Relaxed structures: Pm-3m YB6(110) on Pnma SrHfO3(001)

2 cells of YB6(110) on 1 of SrHfO3(001), with [1-10] along [100]; the film is strained by +0.0% and −0.3% in the plane and +0.1% along its normal. The learned potential PET-MAD placed the film on the substrate, for up to three pairs of terminations. DFT then relaxed up to 6 Å on each side of the interface, with the rest of the substrate held and the rest of the film rigid, and the same atoms of each slab alone.

The interface (48 B, 14 Hf, 42 O, 14 Sr and 8 Y atoms), relaxed in r2SCAN+rVV10:
126
Lattice="5.779 0 0 0 8.1463 0 0 0 44.8" pbc="T T F"
O 1.903 0.051 6.755
O 1.902 4.026 6.755
O 5.577 6.112 7.285
Sr 3.018 6.114 7.461
Sr 3.037 2.041 7.617
O 5.605 2.039 7.704
Hf 0.235 4.12 7.716
Hf 0.235 8.103 7.715
O 4.115 4.258 8.872
O 4.116 7.964 8.873
O 1.126 4.311 9.444
O 1.126 7.907 9.443
O 2.74 2.038 10.145
Hf 2.921 0.008 10.518
Hf 2.921 4.067 10.518
Sr 0.147 2.038 10.576
Sr 5.608 6.111 10.563
O 2.985 6.111 10.907
O 4.516 0.291 11.806
O 4.516 3.782 11.806
O 1.627 0.291 12.17
O 1.627 3.782 12.17
O 0.079 6.11 13.036
Hf 0 0 13.429
Sr 3.031 2.037 13.399
Hf 0 4.073 13.429
Sr 2.748 6.11 13.458
O 5.7 2.037 13.821
O 4.152 4.364 14.687
O 4.152 7.855 14.687
O 1.263 4.364 15.051
O 1.263 7.855 15.051
O 2.81 2.037 15.916
Hf 2.889 0 16.309
Sr 0.141 2.037 16.339
Hf 2.889 4.073 16.309
Sr 5.638 6.11 16.279
O 2.969 6.11 16.702
O 4.516 0.291 17.568
O 4.516 3.782 17.568
O 1.627 0.291 17.931
O 1.627 3.782 17.931
O 0.079 6.11 18.797
Hf 0 0 19.19
Sr 3.031 2.037 19.16
Hf 0 4.073 19.19
Sr 2.748 6.11 19.22
O 5.7 2.037 19.583
O 4.152 4.364 20.448
O 4.152 7.855 20.448
O 1.278 4.346 20.819
O 1.278 7.873 20.819
O 2.809 2.036 21.759
Sr 5.638 6.109 22.031
Sr 0.164 2.036 22.078
Hf 2.892 4.088 22.09
Hf 2.892 8.13 22.09
O 3.005 6.109 22.444
O 4.684 0.173 23.16
O 4.685 3.898 23.159
O 1.737 0.137 23.798
O 1.738 3.934 23.798
O 0.131 6.109 24.683
Hf 5.674 0.019 24.855
Hf 5.674 4.052 24.855
O 0.132 2.035 24.985
Sr 2.685 6.108 25.001
Sr 2.718 2.035 25.144
O 3.953 4.119 25.883
O 3.953 8.097 25.884
B 1.054 0.76 27.814
B 1.054 3.305 27.814
B 1.053 4.832 27.796
B 1.053 7.379 27.795
Y 4.002 4.083 27.996
Y 4.004 8.129 27.995
B 2.001 2.033 28.328
B 1.994 6.106 28.322
B 0.17 2.033 28.404
B 0.164 6.106 28.382
B 3.075 2.033 29.64
B 3.067 6.106 29.64
B 4.864 2.033 29.686
B 4.861 6.106 29.676
Y 1.082 4.067 30.373
Y 1.085 8.14 30.373
B 3.949 0.815 30.561
B 3.949 3.251 30.561
B 3.948 4.889 30.559
B 3.948 7.323 30.559
B 3.064 2.033 31.409
B 4.799 2.033 31.439
B 3.067 6.106 31.409
B 4.804 6.107 31.432
B 0.177 2.034 32.582
B 1.915 2.033 32.564
B 0.179 6.107 32.579
B 1.917 6.106 32.566
B 1.056 0.808 33.441
B 1.056 3.257 33.442
B 1.056 4.881 33.441
B 1.056 7.33 33.442
Y 3.954 0.011 33.629
Y 3.954 4.084 33.629
B 0.189 2.034 34.309
B 1.925 2.034 34.307
B 0.189 6.108 34.309
B 1.925 6.107 34.307
B 3.087 2.037 35.443
B 4.808 2.036 35.448
B 3.087 6.11 35.443
B 4.808 6.109 35.448
B 3.945 0.815 36.313
B 3.946 3.258 36.316
B 3.945 4.888 36.313
B 3.946 7.332 36.316
Y 1.046 0.002 36.512
Y 1.046 4.075 36.512
B 3.099 2.035 37.229
B 4.791 2.037 37.233
B 3.099 6.109 37.229
B 4.791 6.11 37.233
B 0.322 2.038 38.12
B 1.789 2.036 38.114
B 0.322 6.111 38.12
B 1.789 6.109 38.114

The strained slab of Pm-3m YB6(110) alone (48 B and 8 Y atoms), relaxed in r2SCAN+rVV10:
56
Lattice="5.779 0 0 0 8.1463 0 0 0 24" pbc="T T F"
B 1.114 0.752 6.876
B 0.971 3.305 6.882
B 0.97 4.824 6.882
B 1.114 7.378 6.876
Y 4.007 4.065 7.069
Y 3.851 8.139 7.068
B 0.121 1.984 7.356
B 1.963 2.071 7.356
B 0.12 6.146 7.355
B 1.963 6.059 7.356
B 3.028 2.048 8.663
B 4.834 2.008 8.663
B 3.028 6.083 8.663
B 4.834 6.122 8.662
Y 1.089 4.063 9.526
Y 0.999 8.14 9.518
B 3.909 0.811 9.56
B 3.956 3.247 9.559
B 3.956 4.884 9.559
B 3.909 7.32 9.559
B 3.058 2.041 10.417
B 4.807 2.018 10.419
B 3.058 6.091 10.417
B 4.807 6.114 10.418
B 0.171 2.024 11.578
B 1.915 2.035 11.577
B 0.171 6.109 11.578
B 1.915 6.097 11.577
B 1.043 0.805 12.446
B 1.044 3.254 12.447
B 1.043 4.878 12.446
B 1.044 7.327 12.447
Y 3.942 0.007 12.634
Y 3.942 4.08 12.634
B 0.177 2.031 13.314
B 1.912 2.031 13.312
B 0.177 6.104 13.314
B 1.912 6.104 13.312
B 3.075 2.033 14.448
B 3.075 6.106 14.448
B 4.796 2.033 14.453
B 4.796 6.106 14.453
B 3.932 0.811 15.318
B 3.933 3.255 15.321
B 3.932 4.884 15.318
B 3.933 7.328 15.321
Y 1.034 4.071 15.517
Y 1.034 8.144 15.517
B 3.087 2.032 16.234
B 4.778 2.033 16.237
B 3.087 6.105 16.234
B 4.778 6.106 16.237
B 0.31 2.034 17.125
B 1.777 2.033 17.119
B 0.31 6.107 17.125
B 1.777 6.106 17.119

The interface (48 B, 14 Hf, 42 O, 14 Sr and 8 Y atoms), relaxed in r2SCAN+rVV10:
126
Lattice="5.779 0 0 0 8.1463 0 0 0 44.8" pbc="T T F"
O 1.903 0.051 6.953
O 1.902 4.026 6.953
O 5.577 6.112 7.483
Sr 3.018 6.114 7.658
Sr 3.037 2.041 7.815
O 5.605 2.039 7.902
Hf 0.235 4.12 7.914
Hf 0.235 8.103 7.913
O 4.115 4.258 9.07
O 4.116 7.964 9.07
O 1.126 4.311 9.642
O 1.126 7.907 9.64
O 2.74 2.038 10.343
Hf 2.921 0.008 10.715
Hf 2.921 4.067 10.716
Sr 0.147 2.038 10.774
Sr 5.608 6.111 10.761
O 2.985 6.111 11.105
O 4.516 0.291 12.004
O 4.516 3.782 12.004
O 1.627 0.291 12.368
O 1.627 3.782 12.368
O 0.079 6.11 13.234
Hf 0 0 13.626
Sr 3.031 2.037 13.597
Hf 0 4.073 13.626
Sr 2.748 6.11 13.656
O 5.7 2.037 14.019
O 4.152 4.364 14.885
O 4.152 7.855 14.885
O 1.263 4.364 15.248
O 1.263 7.855 15.248
O 2.81 2.037 16.114
Hf 2.889 0 16.507
Sr 0.141 2.037 16.537
Hf 2.889 4.073 16.507
Sr 5.638 6.11 16.477
O 2.969 6.11 16.9
O 4.516 0.291 17.765
O 4.516 3.782 17.765
O 1.627 0.291 18.129
O 1.627 3.782 18.129
O 0.079 6.11 18.995
Hf 0 0 19.388
Sr 3.031 2.037 19.358
Hf 0 4.073 19.388
Sr 2.748 6.11 19.418
O 5.7 2.037 19.78
O 4.152 4.364 20.646
O 4.152 7.855 20.646
O 1.283 4.322 21.028
O 1.283 7.897 21.028
O 2.829 2.036 21.919
Sr 0.165 2.036 22.248
Sr 5.624 6.109 22.163
Hf 2.909 0.003 22.307
Hf 2.909 4.07 22.307
O 2.943 6.109 22.652
O 4.741 0.116 23.292
O 4.741 3.956 23.292
O 1.854 0.207 24.089
O 1.854 3.865 24.089
O 0.203 6.109 24.78
Hf 5.765 0.02 24.978
Hf 5.765 4.052 24.978
O 0.072 2.036 25.08
Sr 2.719 6.11 25.188
Sr 2.635 2.036 25.815
O 3.988 4.161 26.056
O 3.988 8.059 26.056
B 4.692 4.133 27.295
B 4.692 8.084 27.295
B 0.493 4.091 27.581
B 0.494 8.125 27.581
B 1.799 4.079 28.537
B 1.799 8.136 28.537
B 3.616 4.077 28.579
B 3.617 8.138 28.58
Y 5.692 2.035 29.284
Y 5.718 6.108 29.264
B 2.739 1.221 29.407
B 2.739 2.847 29.406
B 2.74 5.294 29.425
B 2.74 6.92 29.425
B 1.888 0.003 30.314
B 3.603 0.004 30.313
B 1.888 4.065 30.314
B 3.603 4.063 30.313
B 0.727 0 31.466
B 4.769 0 31.459
B 0.727 4.065 31.466
B 4.769 4.065 31.459
B 5.636 1.22 32.335
B 5.637 2.844 32.335
B 5.635 5.291 32.328
B 5.637 6.919 32.327
Y 2.761 2.032 32.381
Y 2.762 6.105 32.37
B 0.729 4.072 33.202
B 4.769 4.065 33.2
B 0.729 8.145 33.202
B 4.769 8.138 33.2
B 1.874 4.068 34.344
B 3.627 4.066 34.348
B 1.874 8.141 34.344
B 3.627 8.139 34.348
B 2.75 1.217 35.181
B 2.748 2.844 35.179
B 2.75 5.29 35.181
B 2.748 6.917 35.179
Y 5.664 2.029 35.266
Y 5.664 6.102 35.266
B 1.856 4.068 36.093
B 3.639 4.068 36.094
B 1.856 8.141 36.093
B 3.639 8.141 36.094
B 0.77 4.067 37.352
B 4.724 4.066 37.352
B 0.77 8.14 37.352
B 4.724 8.139 37.352
Y 2.738 2.034 37.635
Y 2.738 6.107 37.635
B 5.639 1.268 37.903
B 5.634 2.792 37.903
B 5.639 5.342 37.903
B 5.634 6.866 37.903

The strained slab of Pm-3m YB6(110) alone (48 B and 8 Y atoms), relaxed in r2SCAN+rVV10:
56
Lattice="5.779 0 0 0 8.1463 0 0 0 24" pbc="T T F"
B 0.596 4.069 6.829
B 4.891 4.069 6.828
B 0.596 8.142 6.829
B 4.891 8.142 6.828
B 3.604 4.068 7.749
B 3.604 8.141 7.749
B 1.883 4.068 7.751
B 1.883 8.141 7.751
Y 5.633 2.032 8.442
Y 5.633 6.106 8.442
B 2.744 1.218 8.653
B 2.744 2.844 8.652
B 2.744 5.292 8.653
B 2.744 6.917 8.652
B 1.877 4.068 9.521
B 3.612 4.067 9.52
B 1.877 8.141 9.521
B 3.612 8.14 9.52
B 0.722 4.066 10.682
B 4.766 4.066 10.681
B 0.722 8.139 10.682
B 4.766 8.139 10.681
Y 2.749 2.029 11.545
Y 2.749 6.103 11.545
B 5.633 1.216 11.553
B 5.634 2.842 11.552
B 5.633 5.289 11.553
B 5.634 6.915 11.552
B 0.722 4.069 12.422
B 4.763 4.062 12.419
B 0.722 8.142 12.422
B 4.763 8.135 12.419
B 1.868 4.065 13.564
B 3.621 4.063 13.568
B 1.868 8.138 13.564
B 3.621 8.136 13.568
B 2.744 1.214 14.4
B 2.742 2.841 14.399
B 2.744 5.287 14.4
B 2.742 6.914 14.399
Y 5.657 2.026 14.486
Y 5.657 6.099 14.486
B 1.85 4.065 15.313
B 3.632 4.065 15.314
B 1.85 8.138 15.313
B 3.632 8.138 15.314
B 0.764 4.064 16.571
B 4.717 4.063 16.572
B 0.764 8.137 16.571
B 4.717 8.136 16.572
Y 2.732 2.03 16.855
Y 2.732 6.103 16.855
B 5.633 1.265 17.123
B 5.628 2.789 17.123
B 5.633 5.338 17.123
B 5.628 6.862 17.123

The interface (48 B, 14 Hf, 42 O, 14 Sr and 8 Y atoms), relaxed in r2SCAN+rVV10:
126
Lattice="5.779 0 0 0 8.1463 0 0 0 44.8" pbc="T T F"
O 3.834 0.053 6.85
O 1.865 3.99 6.962
O 0.08 6.12 7.549
Sr 2.809 6.144 7.779
Sr 2.91 2.06 7.879
Hf 5.471 8.093 7.884
O 5.69 2.034 8.043
Hf 0.217 4.112 7.966
O 4.085 4.314 9.069
O 1.469 7.964 9.271
O 4.405 7.778 9.466
O 1.128 4.251 9.692
O 2.846 2.035 10.412
Hf 2.866 0.001 10.784
Sr 0.105 2.029 10.78
Hf 2.93 4.072 10.772
Sr 5.72 6.144 10.795
O 2.874 6.103 11.176
O 4.516 0.291 12.054
O 4.516 3.782 12.054
O 1.627 0.291 12.417
O 1.627 3.782 12.417
O 0.079 6.11 13.283
Sr 3.031 2.037 13.646
Hf 0 0 13.676
Hf 0 4.073 13.676
Sr 2.748 6.11 13.706
O 5.7 2.037 14.069
O 4.152 4.364 14.934
O 4.152 7.855 14.934
O 1.263 4.364 15.298
O 1.263 7.855 15.298
O 2.81 2.037 16.164
Sr 5.638 6.11 16.527
Hf 2.889 0 16.557
Sr 0.141 2.037 16.587
Hf 2.889 4.073 16.557
O 2.969 6.11 16.949
O 4.516 0.291 17.815
O 4.516 3.782 17.815
O 1.627 0.291 18.179
O 1.627 3.782 18.179
O 0.079 6.11 19.045
Hf 0 0 19.437
Sr 3.031 2.037 19.407
Hf 0 4.073 19.437
Sr 2.748 6.11 19.467
O 5.7 2.037 19.83
O 4.152 4.364 20.696
O 4.152 7.855 20.696
O 1.364 7.826 20.9
O 1.257 4.252 21.119
O 3.005 2.029 22.002
Sr 5.724 6.156 22.248
Sr 0.019 2.123 22.293
Hf 2.815 8.144 22.321
Hf 2.929 4.082 22.354
O 2.818 6.101 22.653
O 1.101 0.232 23.443
O 4.747 4.086 23.375
O 3.958 0.019 24.072
O 1.901 3.804 24.175
O 0.206 6.131 24.829
Hf 5.756 0.05 25.069
O 5.534 2.068 25.074
Hf 0.062 4.089 25.055
Sr 2.822 6.159 25.218
Sr 3.026 2.092 25.735
O 1.735 0.046 26.179
O 4.11 4.307 26.183
B 0.995 0.009 27.396
B 4.855 4.216 27.391
B 5.178 0.007 27.646
B 0.668 4.125 27.646
B 3.884 0.003 28.627
B 1.966 4.096 28.626
B 2.069 0.001 28.679
B 3.787 4.092 28.676
Y 0.034 2.041 29.354
Y 0.05 6.128 29.353
B 2.937 1.235 29.496
B 2.918 2.86 29.491
B 2.917 5.309 29.518
B 2.94 6.933 29.518
B 2.079 0.019 30.412
B 3.791 0.021 30.407
B 2.063 4.077 30.404
B 3.776 4.077 30.408
B 0.907 0.02 31.553
B 4.949 0.022 31.56
B 0.906 4.083 31.559
B 4.948 4.083 31.55
B 0.039 1.242 32.428
B 0.037 2.866 32.429
B 0.036 5.312 32.418
B 0.04 6.94 32.421
Y 2.935 2.047 32.481
Y 2.941 6.127 32.47
B 0.907 0.021 33.296
B 4.947 0.014 33.294
B 0.907 4.094 33.296
B 4.947 4.087 33.294
B 2.052 0.017 34.438
B 3.805 0.015 34.442
B 2.052 4.09 34.438
B 3.805 4.088 34.442
B 2.928 1.239 35.275
B 2.927 2.866 35.273
B 2.928 5.312 35.275
B 2.927 6.939 35.273
Y 0.063 2.051 35.36
Y 0.063 6.124 35.36
B 2.034 0.017 36.187
B 3.817 0.017 36.188
B 2.034 4.09 36.187
B 3.817 4.09 36.188
B 0.949 0.016 37.445
B 4.902 0.015 37.446
B 0.949 4.089 37.445
B 4.902 4.088 37.446
Y 2.916 2.055 37.729
Y 2.916 6.129 37.729
B 0.038 1.29 37.997
B 0.033 2.814 37.997
B 0.038 5.364 37.997
B 0.033 6.888 37.997
